Relaxed structures from a DFT study of an adatom of Ti on free-standing monolayer InSe

They can include metastable forms and reference structures, such as a clean host or a free molecule. Learned potentials proposed many of the starting structures, and made any amorphous part.

A slab (In72Se72Ti, net moment 4 μB), relaxed in r2SCAN+rVV10:
145
Lattice="24.0428 0 0 -12.0214 20.8217 0 0 0 21" pbc="T T F"
Se -0.001 2.412 7.404
Se -9.889 19.589 7.398
Se 9.932 19.616 7.402
Se 8.008 2.316 7.542
Se 12.015 2.312 7.538
Se 16.024 2.314 7.534
Se -2.005 5.809 7.525
Se 10.015 5.784 7.542
Se 14.02 5.785 7.535
Se 18.028 5.786 7.535
Se -4.005 9.257 7.534
Se 0.007 9.257 7.543
Se 4.011 9.251 7.547
Se 12.018 9.254 7.541
Se 16.026 9.258 7.537
Se -6.002 12.719 7.531
Se -1.999 12.722 7.543
Se 2.01 12.719 7.547
Se 6.014 12.721 7.546
Se 10.024 12.726 7.549
Se 14.019 12.726 7.541
Se -4 16.189 7.541
Se 0.003 16.19 7.543
Se 4.007 16.185 7.541
Se -1.996 19.658 7.532
Se 2 19.66 7.534
Se 5.985 19.65 7.521
Se 3.997 2.298 7.592
Se 20.034 2.313 7.572
Se 2.009 5.778 7.582
Se 6.01 5.775 7.551
Se 8.014 9.252 7.552
Se -8.008 16.184 7.581
Se 8.021 16.192 7.581
Se 12.029 16.209 7.59
Se -6 19.663 7.582
In -11.974 20.794 8.449
In 8.04 0.004 8.821
In 1.966 3.449 8.831
In -1.984 3.478 8.803
In 6.014 3.467 8.836
In 10.014 3.471 8.816
In 14.02 3.471 8.809
In 18.016 3.478 8.818
In -4.009 6.944 8.809
In -0.01 6.948 8.823
In 4.018 6.944 8.832
In 8.014 6.937 8.824
In 12.019 6.94 8.815
In 16.024 6.943 8.809
In -6.007 10.409 8.81
In -2.001 10.408 8.815
In 2.008 10.408 8.824
In 6.01 10.41 8.825
In 10.02 10.411 8.823
In 14.022 10.411 8.815
In -4.004 13.876 8.817
In 0.005 13.877 8.819
In 4.011 13.877 8.823
In 8.016 13.868 8.831
In 12.024 13.877 8.833
In 16.036 13.854 8.82
In -5.991 17.339 8.84
In -1.999 17.349 8.818
In 2.007 17.349 8.815
In -10.001 17.372 8.844
In 5.998 17.355 8.821
In 10.018 17.394 8.828
In -8.027 20.794 8.846
In 0.002 20.818 8.811
In 4.003 20.819 8.808
In 8.014 20.797 8.8
In 23.221 0.472 11.054
In 8.055 0.002 11.599
In 16.018 0.001 11.592
In 20.013 0.03 11.603
In 1.984 3.451 11.633
In 6.018 3.468 11.62
In 10.014 3.472 11.602
In 14.011 3.473 11.594
In 17.987 3.495 11.6
In 21.997 3.478 11.605
In -0.011 6.943 11.606
In 4.018 6.947 11.613
In 8.014 6.938 11.609
In 12.018 6.941 11.6
In 16.018 6.949 11.594
In 20.027 6.949 11.593
In -6.005 10.405 11.595
In -2 10.406 11.601
In 2.007 10.407 11.609
In 6.009 10.411 11.61
In 10.019 10.411 11.608
In 14.02 10.411 11.6
In 16.046 13.842 11.598
In -4 13.873 11.604
In 0.007 13.876 11.603
In 4.012 13.879 11.608
In 8.013 13.867 11.611
In 12.026 13.873 11.617
In -5.989 17.337 11.622
In -1.994 17.347 11.604
In 2.009 17.349 11.601
In -9.995 17.367 11.64
In 6.003 17.359 11.605
In 10.026 17.378 11.63
In -8.019 20.791 11.642
In 0.007 20.818 11.595
Se 4.003 2.302 12.884
Se 8.022 2.311 12.889
Se 12.016 2.311 12.872
Se 16.005 2.312 12.876
Se 19.986 2.341 12.884
Se -2.022 5.806 12.883
Se 2.007 5.79 12.868
Se 6.013 5.781 12.894
Se 10.019 5.783 12.881
Se 14.021 5.785 12.872
Se 18.02 5.803 12.877
Se -4.007 9.255 12.876
Se 0.002 9.255 12.884
Se 4.01 9.256 12.892
Se 8.015 9.253 12.882
Se 12.022 9.251 12.88
Se 16.027 9.258 12.872
Se -5.994 12.705 12.884
Se -1.995 12.718 12.877
Se 2.008 12.721 12.882
Se 6.01 12.72 12.891
Se 10.021 12.721 12.892
Se 14.03 12.717 12.887
Se -7.987 16.141 12.865
Se -3.984 16.18 12.89
Se 0.009 16.189 12.877
Se 4.008 16.192 12.883
Se 8.011 16.188 12.865
Se 12.028 16.201 12.882
Se -5.953 19.666 12.866
Se -1.979 19.658 12.885
Se 2.004 19.662 12.875
Se 5.985 19.67 12.883
Se -0.018 2.472 13.086
Se 9.873 19.597 13.088
Se -9.724 19.492 13.15
Ti -11.879 20.739 13.602

A slab (In72Se72Ti, net moment 2 μB), relaxed in r2SCAN+rVV10:
145
Lattice="24.0428 0 0 -12.0214 20.8217 0 0 0 21" pbc="T T F"
Se -9.883 19.588 7.37
Se 9.97 19.622 7.511
Se 0.02 2.302 7.624
Se 8.014 2.32 7.646
Se 6.014 5.78 7.643
Se 10.025 5.779 7.647
Se 3.999 9.244 7.644
Se 8.014 9.244 7.642
Se 12.028 9.24 7.637
Se -6 12.707 7.627
Se -1.996 12.715 7.645
Se 6 12.712 7.628
Se 10.018 12.708 7.614
Se 14.03 12.707 7.618
Se -7.985 16.157 7.583
Se -3.987 16.185 7.617
Se 0.007 16.193 7.645
Se 4.005 16.191 7.647
Se 12.008 16.186 7.622
Se -5.976 19.665 7.6
Se -1.992 19.669 7.639
Se 3.974 2.343 7.698
Se 12.036 2.313 7.66
Se 16.051 2.311 7.676
Se 20.096 2.289 7.749
Se -1.986 5.778 7.692
Se 14.037 5.774 7.657
Se 18.048 5.763 7.673
Se -3.996 9.245 7.651
Se 0.006 9.243 7.665
Se 16.041 9.234 7.65
Se 2.004 12.717 7.652
Se 8.003 16.179 7.66
Se 2.011 19.664 7.652
Se 6.019 19.664 7.685
Se 1.997 5.74 7.756
In -11.912 20.659 8.687
In -9.985 17.371 8.81
In -8.028 20.78 8.837
In 8.02 0 8.91
In 6.014 3.474 8.934
In 10.02 3.467 8.925
In 14.035 3.468 8.941
In 18.063 3.452 8.937
In -3.997 6.942 8.941
In 4.028 6.94 8.939
In 8.017 6.932 8.921
In 12.027 6.934 8.923
In 16.037 6.929 8.936
In -6.001 10.406 8.919
In -1.997 10.408 8.931
In 2.008 10.406 8.934
In 6.007 10.403 8.911
In 10.023 10.403 8.906
In 14.031 10.403 8.908
In 8.014 13.85 8.901
In -8.008 13.869 8.891
In -4.005 13.878 8.905
In 0.001 13.88 8.922
In 4.01 13.875 8.92
In 12.023 13.867 8.887
In -6.003 17.345 8.869
In 2.005 17.348 8.927
In 6.002 17.337 8.937
In -2.002 17.352 8.91
In 10.015 17.377 8.884
In 0.004 20.816 8.927
In 4.006 20.814 8.943
In 8.074 20.757 8.944
In 1.95 3.412 9.029
In -1.918 3.461 8.973
In 0 6.953 8.982
In 23.873 0.105 11.438
In -10.039 17.426 11.599
In -8.089 20.813 11.627
In 7.984 0.005 11.694
In 6.005 3.48 11.715
In 10.016 3.468 11.71
In 14.03 3.47 11.727
In 18.022 3.48 11.722
In 8.02 6.936 11.707
In 12.026 6.938 11.708
In 16.033 6.936 11.722
In -4.012 6.971 11.72
In 4.047 6.979 11.715
In -6.017 10.433 11.703
In -2.008 10.427 11.718
In 2.008 10.421 11.72
In 6.015 10.419 11.697
In 10.026 10.408 11.692
In 14.028 10.411 11.694
In 8.012 13.849 11.681
In -4.021 13.896 11.69
In -0.008 13.89 11.706
In 4.007 13.881 11.706
In 12.019 13.876 11.669
In 16.011 13.905 11.674
In 5.999 17.338 11.72
In -6.031 17.363 11.654
In -2.019 17.359 11.695
In 1.996 17.353 11.713
In 10.005 17.364 11.692
In 8.071 20.716 11.745
In -0.019 20.818 11.712
In 3.986 20.818 11.722
In -1.831 3.497 11.774
In 0.002 6.976 11.764
In 1.936 3.483 11.854
Se -10.167 19.745 12.827
Se -8.058 16.237 12.91
Se 8.015 16.156 12.948
Se 12.041 16.209 12.903
Se -6.072 19.675 12.923
Se 4.011 2.282 12.963
Se 8.01 2.312 12.982
Se 12.022 2.311 12.988
Se 16.042 2.311 13.008
Se -2.031 5.836 13.014
Se 6.025 5.789 13
Se 10.025 5.782 12.984
Se 14.027 5.785 12.996
Se 18.043 5.779 13.007
Se 2.051 5.863 13.005
Se -4.022 9.284 12.994
Se -0.002 9.298 13.015
Se 4.023 9.285 12.998
Se 8.021 9.258 12.968
Se 12.027 9.255 12.974
Se 16.031 9.258 12.978
Se -2.02 12.747 12.979
Se 1.999 12.74 12.984
Se 6.012 12.724 12.98
Se 10.027 12.722 12.964
Se 14.022 12.731 12.956
Se -6.032 12.753 12.965
Se -4.036 16.212 12.955
Se -0.017 16.205 12.979
Se 3.994 16.189 12.992
Se -2.034 19.669 12.975
Se 1.982 19.664 12.995
Se 5.982 19.66 12.985
Se 20.02 2.301 13.16
Ti 22.279 1.095 13.376
Se 9.798 19.42 13.402
Se 0.083 2.772 13.63

A slab (In72Se72Ti, charge +1, net moment 1 μB), relaxed in r2SCAN+rVV10:
145
Lattice="24.0428 0 0 -12.0214 20.8217 0 0 0 21" pbc="T T F"
Se -9.912 19.604 7.483
Se 0.025 2.314 7.638
Se -7.99 16.164 7.648
Se 9.992 19.622 7.566
Se 4.001 2.336 7.727
Se 8.021 2.32 7.703
Se 12.037 2.314 7.717
Se 16.043 2.312 7.724
Se -1.99 5.789 7.729
Se 6.022 5.783 7.697
Se 10.029 5.779 7.709
Se 14.036 5.775 7.719
Se 18.043 5.772 7.722
Se 8.018 9.245 7.7
Se 12.03 9.239 7.7
Se 16.039 9.235 7.71
Se -4 9.255 7.699
Se 0.003 9.255 7.708
Se 4.004 9.252 7.693
Se -6.004 12.713 7.685
Se -2 12.721 7.697
Se 2.001 12.721 7.7
Se 6.001 12.712 7.682
Se 10.021 12.704 7.676
Se 14.031 12.705 7.682
Se -3.993 16.188 7.676
Se 0.001 16.194 7.696
Se 3.997 16.188 7.693
Se 7.998 16.173 7.702
Se 12.019 16.173 7.669
Se -5.982 19.664 7.661
Se -1.998 19.668 7.694
Se 2 19.662 7.698
Se 6 19.654 7.704
Se 20.085 2.296 7.751
Se 2.005 5.769 7.771
In -11.932 20.711 8.742
In -6.003 17.345 8.934
In -9.989 17.355 8.881
In 10.019 17.352 8.902
In -8.013 20.791 8.902
In 8.05 20.758 8.919
In 8.02 0 8.968
In 1.979 3.438 9
In -1.928 3.465 8.956
In 6.028 3.48 8.985
In 10.024 3.469 8.986
In 14.028 3.471 9
In 18.058 3.456 8.956
In 8.024 6.936 8.981
In 12.026 6.936 8.989
In 16.03 6.935 8.997
In -4.005 6.957 8.982
In 0.006 6.967 9.008
In 4.039 6.952 8.983
In -6.006 10.413 8.975
In -2 10.417 8.981
In 2.011 10.413 8.98
In 6.012 10.404 8.968
In 10.025 10.398 8.97
In 14.03 10.4 8.973
In 8.014 13.841 8.956
In -8.009 13.87 8.953
In -4.007 13.882 8.963
In -0.001 13.882 8.974
In 4.007 13.872 8.97
In 12.024 13.855 8.951
In 1.997 17.345 8.976
In 5.993 17.329 8.972
In -2.005 17.351 8.966
In -0.004 20.817 8.981
In 3.991 20.81 8.978
In 23.929 0.056 11.505
In 17.974 3.509 11.745
In -1.908 3.612 11.743
In 8.01 13.835 11.737
In -4.019 13.896 11.749
In 12.025 13.854 11.736
In 16.015 13.9 11.738
In 10.027 17.267 11.704
In -10.027 17.391 11.669
In -6.024 17.359 11.72
In 7.935 20.697 11.705
In -8.061 20.813 11.691
In 7.988 0.004 11.753
In 2.043 3.514 11.811
In 6.028 3.485 11.77
In 10.022 3.471 11.773
In 14.025 3.474 11.788
In 8.027 6.939 11.768
In 12.026 6.938 11.775
In 16.026 6.94 11.785
In -4.032 7.006 11.76
In 0.011 6.998 11.791
In 4.057 6.985 11.761
In -6.022 10.442 11.759
In -2.008 10.434 11.769
In 2.012 10.427 11.767
In 6.018 10.414 11.754
In 10.027 10.401 11.757
In 14.028 10.404 11.76
In -0.007 13.89 11.759
In 4.004 13.875 11.756
In 1.988 17.348 11.763
In 5.984 17.321 11.756
In -2.019 17.357 11.752
In -0.029 20.818 11.766
In 3.949 20.814 11.758
Se -10.148 19.729 12.898
Se 4.015 2.287 13.023
Se 8.015 2.31 13.044
Se 2.043 5.845 13.034
Se 8.019 9.256 13.034
Se 12.028 9.253 13.043
Se 16.037 9.255 13.044
Se -2.017 12.746 13.036
Se 1.999 12.738 13.039
Se 6.009 12.723 13.037
Se 10.024 12.719 13.028
Se 14.027 12.725 13.025
Se -6.029 12.754 13.029
Se -8.051 16.232 12.984
Se -4.032 16.211 13.02
Se -0.017 16.202 13.036
Se 3.993 16.187 13.043
Se 8.014 16.162 12.993
Se 12.044 16.197 12.982
Se -6.066 19.673 12.994
Se -2.035 19.667 13.036
Se 1.972 19.661 13.05
Se 5.945 19.652 13.038
Se 20.158 2.241 13.059
Se 12.028 2.307 13.051
Se 16.059 2.301 13.062
Se 6.023 5.789 13.056
Se 10.025 5.781 13.051
Se 14.031 5.782 13.065
Se 18.057 5.77 13.063
Se -2.038 5.872 13.057
Se -4.023 9.295 13.051
Se 0.001 9.296 13.063
Se 4.018 9.281 13.051
Se 9.721 19.448 13.312
Ti 22.405 0.995 13.517
Se 0.021 2.792 13.477

A slab (In72Se72Ti, charge +1, net moment 1 μB), relaxed in r2SCAN+rVV10:
145
Lattice="24.0428 0 0 -12.0214 20.8217 0 0 0 21" pbc="T T F"
Se 9.86 19.575 7.348
Se -0.002 2.493 7.354
Se 20.001 2.334 7.549
Se -9.957 19.63 7.51
Se 11.999 2.312 7.648
Se 15.997 2.319 7.604
Se -2.021 5.837 7.597
Se 2.016 5.797 7.649
Se 14.007 5.794 7.636
Se 18.011 5.807 7.605
Se -4.018 9.28 7.631
Se 0.001 9.274 7.63
Se 16.017 9.274 7.65
Se 3.989 16.181 7.629
Se 1.975 19.659 7.629
Se 5.953 19.651 7.594
Se 4.005 2.274 7.728
Se 8.002 2.314 7.663
Se 6.008 5.772 7.67
Se 10.007 5.786 7.661
Se 4.011 9.253 7.66
Se 8.013 9.255 7.671
Se 12.014 9.262 7.661
Se -6.019 12.745 7.662
Se -2.012 12.735 7.657
Se 2.002 12.724 7.652
Se 6.013 12.721 7.66
Se 10.027 12.732 7.67
Se 14.017 12.735 7.665
Se -4.021 16.201 7.673
Se -0.015 16.194 7.657
Se 8.009 16.177 7.652
Se 12.053 16.218 7.734
Se -2.026 19.66 7.661
Se -8.043 16.223 7.772
Se -6.049 19.674 7.77
In 23.927 0.064 8.303
In -2.012 3.487 8.772
In 7.994 20.818 8.767
In 12.006 -0.002 8.923
In 15.993 0.01 8.887
In 1.956 3.467 8.866
In 10.009 3.475 8.937
In 14.006 3.479 8.905
In 17.998 3.489 8.858
In 4.018 6.948 8.94
In 8.012 6.941 8.944
In 12.013 6.945 8.93
In -0.007 6.964 8.89
In 16.011 6.952 8.906
In 20.008 6.965 8.889
In -6.018 10.424 8.924
In -2.008 10.417 8.916
In 2.003 10.413 8.927
In 6.009 10.411 8.943
In 10.016 10.412 8.945
In 14.016 10.416 8.938
In -4.01 13.886 8.946
In -0.002 13.881 8.931
In 4.003 13.879 8.927
In 8.012 13.867 8.941
In 5.985 17.345 8.89
In -2.01 17.351 8.945
In 1.996 17.351 8.915
In 9.995 17.399 8.87
In 8.027 0.017 8.96
In 6.024 3.473 8.961
In 12.024 13.868 8.963
In 16.019 13.862 8.962
In -5.989 17.338 9.003
In -10.031 17.444 9.004
In -8.099 20.788 9.002
In -11.928 20.751 11.034
In 20.009 0.056 11.565
In 17.983 3.496 11.644
In 21.97 3.464 11.571
In 8.077 0.012 11.736
In 16.024 0.01 11.671
In 2.036 3.46 11.671
In 6.044 3.47 11.744
In 10.021 3.476 11.724
In 14.013 3.477 11.691
In -0.002 6.94 11.671
In 4.018 6.938 11.724
In 8.015 6.94 11.732
In 12.017 6.942 11.716
In 16.016 6.946 11.692
In 20.024 6.938 11.673
In -6 10.395 11.711
In -1.997 10.399 11.702
In 2.005 10.404 11.713
In 6.01 10.41 11.729
In 10.018 10.41 11.732
In 14.021 10.405 11.726
In 16.047 13.823 11.739
In -3.992 13.868 11.734
In 0.011 13.873 11.716
In 4.012 13.881 11.713
In 8.02 13.87 11.724
In 12.036 13.853 11.746
In -1.985 17.343 11.733
In 2.016 17.349 11.701
In 10.037 17.334 11.676
In 6.007 17.351 11.671
In 0.019 20.819 11.709
In -5.96 17.322 11.778
In -9.967 17.389 11.827
In -8.016 20.758 11.824
Se -0.048 2.251 12.884
Se 20.013 2.321 12.891
Se -2.003 5.731 12.907
Se 6.056 19.69 12.904
Se 10.029 19.733 12.907
Se 3.994 2.305 12.99
Se 8.031 2.316 13.029
Se 12.03 2.312 12.984
Se 16.029 2.317 12.954
Se 1.986 5.751 12.956
Se 6.008 5.78 13.015
Se 10.021 5.786 13.002
Se 14.027 5.782 12.979
Se 18.028 5.779 12.954
Se -3.994 9.227 12.977
Se 0.002 9.228 12.979
Se 4.002 9.245 13
Se 12.021 9.25 13.003
Se 16.033 9.247 12.985
Se 8.012 9.255 13.006
Se -5.985 12.692 13.013
Se -1.985 12.702 12.992
Se 2.015 12.716 12.99
Se 6.014 12.73 13
Se 10.019 12.727 13.017
Se 14.029 12.709 13.031
Se -7.977 16.132 13.015
Se -3.961 16.167 13.041
Se 0.027 16.188 12.992
Se 4.028 16.204 12.979
Se 8.03 16.223 12.956
Se 12.019 16.212 12.99
Se -5.934 19.663 13.013
Se -1.962 19.657 13.013
Se 2.033 19.666 12.976
Se -9.627 19.445 13.521
Ti -11.777 20.679 13.652

A slab (In72Se72Ti, charge +1, net moment 3 μB), relaxed in r2SCAN+rVV10:
145
Lattice="24.0428 0 0 -12.0214 20.8217 0 0 0 21" pbc="T T F"
Se 4.02 2.308 7.65
Se 8.019 2.31 7.642
Se 12.021 2.311 7.645
Se 2.005 5.797 7.648
Se 6.015 5.786 7.637
Se 10.02 5.783 7.64
Se 14.025 5.784 7.643
Se 0 9.258 7.65
Se 4.007 9.259 7.64
Se 8.015 9.255 7.638
Se 12.024 9.254 7.64
Se 16.031 9.257 7.645
Se -6.009 12.725 7.65
Se -2.003 12.725 7.65
Se 2.003 12.726 7.648
Se 6.008 12.725 7.642
Se 10.019 12.723 7.64
Se 14.03 12.724 7.644
Se 12.033 16.189 7.649
Se -0.006 2.309 7.662
Se 16.019 2.307 7.652
Se 20.044 2.309 7.677
Se -2.002 5.798 7.653
Se 18.033 5.796 7.65
Se -4.006 9.257 7.652
Se -8.01 16.194 7.653
Se -4.006 16.195 7.651
Se 0 16.195 7.65
Se 4.005 16.195 7.653
Se 8.004 16.19 7.65
Se -10.004 19.658 7.657
Se -6.006 19.663 7.652
Se -2.002 19.664 7.65
Se 2.003 19.664 7.654
Se 6.001 19.66 7.659
Se 10.019 19.677 7.673
In 8.021 0.001 8.926
In 12.018 0.001 8.927
In -1.997 3.495 8.911
In 2.019 3.479 8.881
In 6.03 3.48 8.919
In 10.019 3.473 8.919
In 14.009 3.478 8.924
In 18.016 3.48 8.888
In 8.021 6.944 8.915
In 12.018 6.944 8.918
In -4.011 6.956 8.932
In 0.006 6.958 8.93
In 4.026 6.952 8.917
In 16.015 6.951 8.923
In -6.013 10.415 8.926
In -2.003 10.418 8.928
In 2.008 10.415 8.924
In 6.014 10.41 8.917
In 10.019 10.406 8.916
In 14.024 10.41 8.919
In -8.011 13.877 8.926
In -4.006 13.882 8.927
In 0 13.882 8.926
In 4.006 13.877 8.925
In 8.014 13.863 8.919
In 12.024 13.863 8.92
In -10.006 17.339 8.933
In -6.004 17.349 8.93
In 1.998 17.348 8.93
In 6 17.34 8.934
In 10.019 17.335 8.883
In -2.003 17.351 8.927
In -11.997 20.813 8.912
In -7.995 20.819 8.933
In 3.992 20.819 8.936
In 7.995 20.809 8.919
In 4.027 0.002 11.717
In 8.02 0.001 11.712
In 12.015 0 11.713
In 16.009 0.002 11.721
In -1.991 3.515 11.705
In 2.104 3.528 11.664
In 6.044 3.483 11.705
In 10.018 3.475 11.705
In 13.994 3.481 11.71
In 17.928 3.53 11.669
In 8.023 6.945 11.701
In 12.015 6.945 11.704
In -4.017 6.955 11.717
In 0.012 6.957 11.714
In 4.035 6.964 11.703
In 16.005 6.962 11.709
In -6.013 10.416 11.712
In -2.002 10.417 11.714
In 2.008 10.416 11.71
In 6.015 10.409 11.703
In 10.019 10.403 11.702
In 14.022 10.409 11.705
In 8.008 13.848 11.705
In 12.028 13.85 11.706
In -8.01 13.877 11.712
In -4.005 13.882 11.712
In -0.001 13.882 11.711
In 4.004 13.875 11.711
In 10.017 17.234 11.665
In -10.01 17.335 11.717
In -6.006 17.349 11.715
In -2.004 17.35 11.713
In 1.998 17.348 11.716
In 6.002 17.333 11.719
In -11.978 20.808 11.707
In 7.971 20.793 11.711
Se 4.031 2.325 12.983
Se 8.023 2.313 12.99
Se 12.013 2.313 12.991
Se 16.006 2.322 12.991
Se -2.001 5.793 12.997
Se 2.025 5.8 12.981
Se 6.021 5.79 12.984
Se 10.019 5.785 12.983
Se 14.017 5.789 12.987
Se 18.016 5.799 12.989
Se -4.007 9.258 12.993
Se 0.003 9.258 12.992
Se 4.012 9.262 12.988
Se 8.016 9.254 12.981
Se 12.021 9.254 12.983
Se 16.026 9.263 12.991
Se -6.008 12.726 12.991
Se -2.003 12.725 12.991
Se 2.002 12.724 12.989
Se 6.006 12.717 12.989
Se 10.019 12.714 12.985
Se 14.03 12.719 12.99
Se -8.011 16.192 12.994
Se -4.006 16.194 12.991
Se -0.001 16.193 12.991
Se 4.003 16.189 12.994
Se 8.012 16.17 12.985
Se 12.024 16.172 12.986
Se -10.009 19.661 12.998
Se -6.006 19.665 12.995
Se -2.004 19.663 12.991
Se 1.998 19.663 12.995
Se 5.998 19.656 13.003
Se 0.183 2.418 13.212
Se 19.864 2.403 13.196
Se 10.01 19.468 13.197
Ti 22.046 1.16 13.363

A slab (In72Se72Ti, charge +2, net moment 2 μB), relaxed in HSE06:
145
Lattice="24.2335 0 0 -12.1167 20.9868 0 0 0 21" pbc="T T F"
Se 0.001 2.445 7.157
Se -10 19.765 7.162
Se 10 19.765 7.151
Se 4.062 2.345 7.29
Se 8.088 2.331 7.324
Se 12.118 2.329 7.327
Se 16.147 2.332 7.325
Se 20.172 2.346 7.293
Se 6.064 5.838 7.323
Se 10.1 5.83 7.322
Se 14.135 5.83 7.323
Se 18.171 5.838 7.325
Se -2.027 5.856 7.318
Se 2.029 5.856 7.318
Se -4.039 9.332 7.333
Se 0.001 9.338 7.326
Se 4.041 9.332 7.332
Se 8.076 9.329 7.325
Se 12.118 9.326 7.322
Se 16.158 9.328 7.327
Se -6.054 12.822 7.332
Se -2.018 12.826 7.332
Se 2.019 12.826 7.332
Se 6.055 12.822 7.331
Se 10.093 12.817 7.322
Se 14.142 12.817 7.324
Se -8.058 16.303 7.319
Se -4.03 16.318 7.328
Se 0 16.322 7.333
Se 4.03 16.318 7.325
Se 8.059 16.303 7.315
Se 12.118 16.297 7.29
Se -6.031 19.815 7.319
Se -2.014 19.82 7.334
Se 2.015 19.82 7.333
Se 6.032 19.815 7.317
In -0.002 0 8.037
In 4.063 0.007 8.498
In 20.174 0.004 8.493
In 2.036 3.514 8.496
In 22.199 3.515 8.496
In 10.091 17.468 8.49
In 14.143 17.465 8.497
In 8.102 0.008 8.586
In 12.117 0.004 8.59
In 16.133 0.008 8.586
In 6.09 3.516 8.567
In 10.11 3.506 8.58
In 14.125 3.506 8.581
In 18.144 3.516 8.57
In 0.001 7.019 8.571
In 4.059 7.013 8.585
In 8.092 7.002 8.579
In 12.117 6.996 8.578
In 16.143 7.002 8.581
In 20.176 7.012 8.585
In -2.02 10.5 8.587
In 2.021 10.5 8.587
In 6.062 10.492 8.588
In 10.099 10.48 8.579
In 14.135 10.479 8.58
In 18.173 10.492 8.588
In -4.033 13.987 8.588
In 0.001 13.991 8.589
In 4.034 13.987 8.587
In 8.073 13.967 8.582
In 12.117 13.955 8.567
In 16.162 13.966 8.585
In -6.038 17.478 8.573
In -2.013 17.487 8.589
In 2.014 17.487 8.588
In 6.039 17.477 8.569
In -0.002 0.001 10.803
In 4.132 0.082 11.307
In 20.102 0.081 11.302
In 2.137 3.537 11.305
In 22.097 3.538 11.306
In 10.122 17.367 11.3
In 14.114 17.367 11.306
In 8.097 0.008 11.388
In 12.117 0.003 11.391
In 16.137 0.009 11.387
In 6.122 3.534 11.371
In 10.114 3.506 11.382
In 14.122 3.506 11.383
In 18.115 3.533 11.374
In 0.001 7.004 11.367
In 4.056 7.008 11.386
In 8.093 7.006 11.381
In 12.118 6.996 11.379
In 16.142 7.005 11.383
In 20.178 7.008 11.387
In -2.018 10.496 11.388
In 2.019 10.496 11.387
In 6.061 10.492 11.39
In 10.097 10.476 11.381
In 14.138 10.476 11.382
In 18.173 10.492 11.39
In 12.117 13.92 11.371
In -4.035 13.991 11.389
In 0.001 13.991 11.389
In 4.037 13.991 11.387
In 8.076 13.97 11.384
In 16.159 13.971 11.387
In -6.051 17.485 11.369
In -2.017 17.487 11.389
In 2.018 17.487 11.389
In 6.051 17.485 11.365
Se 0.001 2.187 12.43
Se -10.222 19.893 12.428
Se 10.223 19.892 12.427
Se 4.065 2.347 12.628
Se 8.088 2.335 12.645
Se 12.117 2.332 12.647
Se 16.147 2.334 12.647
Se 20.173 2.344 12.629
Se -2.011 5.797 12.622
Se 2.012 5.796 12.621
Se 6.067 5.837 12.645
Se 10.1 5.831 12.64
Se 14.135 5.831 12.642
Se 18.169 5.836 12.646
Se -4.035 9.324 12.647
Se 0.001 9.312 12.642
Se 4.036 9.324 12.647
Se 8.079 9.328 12.646
Se 12.117 9.325 12.64
Se 16.156 9.328 12.647
Se -6.059 12.83 12.648
Se -2.02 12.825 12.646
Se 2.021 12.825 12.646
Se 6.06 12.83 12.646
Se 10.096 12.816 12.643
Se 14.139 12.816 12.645
Se -8.102 16.346 12.623
Se -4.052 16.331 12.643
Se 0.001 16.324 12.647
Se 4.054 16.331 12.641
Se 8.104 16.347 12.617
Se 12.116 16.296 12.626
Se -6.091 19.831 12.623
Se -2.024 19.82 12.649
Se 2.025 19.819 12.648
Se 6.092 19.831 12.62
Ti 0.001 -0.002 13.849
